Relaxed surfaces of CeCaLa2N4 (C2/m)

Miller indices refer to the conventional cell with roughly a = 12.1 Å, b = 3.6 Å, c = 6.3 Å, beta = 100.0°. A slab's termination, or an adsorbate's site, needn't be the most stable one. Unless it was free, the lattice is the bulk crystal's, which may come from another functional.

A (101) slab (4 Ca, 4 Ce, 8 La and 16 N atoms), relaxed in r2SCAN:
32
Lattice="3.669 0 0 0 14.6003 0 0 0 23.5434" pbc="T T F"
La 1.834 1.868 7.871
La 1.834 9.06 7.898
Ca 1.834 5.451 8.021
N 0 7.446 8.064
N 0 11.22 8.057
Ce 1.834 12.72 8.064
N 0 14.434 8.106
N 0 3.546 8.159
N 1.834 1.956 10.288
N 1.834 12.853 10.324
Ce 0 3.647 10.423
N 1.834 9.049 10.406
Ca 0 10.904 10.444
La 0 0.017 10.508
N 1.834 5.195 10.462
La 0 7.34 10.46
La 1.834 12.755 13.035
Ca 1.834 1.868 13.099
N 0 3.723 13.138
La 1.834 5.432 13.084
N 0 7.577 13.081
Ce 1.834 9.125 13.121
N 0 14.519 13.219
N 0 10.816 13.256
N 1.834 9.226 15.385
N 1.834 12.938 15.438
Ce 0 0.052 15.48
N 1.834 1.552 15.486
N 1.834 5.326 15.479
Ca 0 7.321 15.522
La 0 3.712 15.645
La 0 10.904 15.673

A (31-1) slab (4 Ca, 4 Ce, 8 La and 16 N atoms), relaxed in r2SCAN with the first 16 atoms held:
32
Lattice="7.285 0 0 -3.5763 7.2869 0 0 0 23.6679" pbc="T T F"
N 1.994 5.529 10.408
Ce 0 0 10.54
Ca 3.642 0 10.54
N 5.608 1.8 10.464
La 3.698 3.632 10.532
La 0.011 3.655 10.548
N -1.899 5.487 10.616
N 1.715 1.758 10.673
N 0.133 0.072 12.995
Ce 1.848 1.831 13.128
Ca 5.49 1.831 13.128
N 0.171 3.631 13.052
La -1.739 5.462 13.12
La 1.858 5.486 13.136
N 3.525 0.03 13.204
N 3.563 3.589 13.26
La 1.833 1.807 7.944
La 5.439 1.756 7.983
N 3.499 3.664 8.13
N 0.294 3.785 8.082
Ca -1.754 5.517 8.126
Ce 1.841 5.453 8.061
N 0.215 7.282 8.095
N 7.228 0.019 8.229
N 1.905 1.811 15.439
Ca 0.026 3.6 15.542
N 2.057 5.453 15.538
N 5.341 1.836 15.573
Ce 3.716 3.665 15.607
N -2.022 5.333 15.586
La 0.015 0.023 15.724
La 3.694 0.074 15.685
